Relaxed structures from a DFT study of the Al-terminated θ-CuAl2(110) / 3.3 F atoms per nm² / Al2-terminated θ-CuAl2(110) junction

They can include metastable forms and reference structures, such as a clean host or a free molecule. Learned potentials proposed many of the starting structures, and made any amorphous part.

One of the parted halves (Al36Cu18F), relaxed in r2SCAN with the first 27 atoms held:
55
Lattice="8.3568 0 0 -4.0469 7.3115 0 0 0 37" pbc="T T F"
Cu 1.426 0.064 24.319
Cu -0.642 1.282 24.319
Cu 5.648 2.501 24.319
Cu 3.581 3.72 24.319
Cu 1.513 4.938 24.319
Cu -0.554 6.157 24.319
Al 5.604 0.064 25.089
Al 1.469 2.501 25.089
Al -2.665 4.938 25.089
Al 0.001 0.01 26.44
Al 2.85 0.118 26.44
Al 4.223 2.447 26.44
Al -1.284 2.555 26.44
Al 0.088 4.884 26.44
Al 2.938 4.993 26.44
Al 5.604 0.064 27.792
Al 1.469 2.501 27.792
Al -2.665 4.938 27.792
Cu 1.426 0.064 28.562
Cu -0.642 1.282 28.562
Cu 5.648 2.501 28.562
Cu 3.581 3.72 28.562
Cu 1.513 4.938 28.562
Cu -0.554 6.157 28.562
Al 3.537 1.282 29.333
Al -0.598 3.72 29.333
Al 3.624 6.157 29.333
F -0.553 6.157 16.912
Al -0.017 0.047 17.962
Al 2.848 0.214 17.991
Al -1.315 2.527 17.963
Al 4.251 2.478 17.964
Al 0.088 4.789 17.994
Al 2.967 4.963 17.968
Al 5.609 0.101 19.348
Al 1.471 2.503 19.302
Al -2.668 4.906 19.353
Cu 1.428 0.048 20.09
Cu -0.63 1.298 20.12
Cu 5.648 2.502 20.147
Cu 3.572 3.709 20.123
Cu 1.512 4.959 20.084
Cu -0.554 6.16 20.081
Al 3.624 6.16 20.827
Al 3.526 1.281 20.87
Al -0.585 3.723 20.871
Al 6.288 1.214 22.227
Al 0.786 1.339 22.221
Al 2.154 3.668 22.22
Al 5.009 3.791 22.228
Al -1.969 6.1 22.213
Al 0.862 6.215 22.213
Al 3.624 6.157 23.538
Al 3.541 1.28 23.556
Al -0.601 3.722 23.557
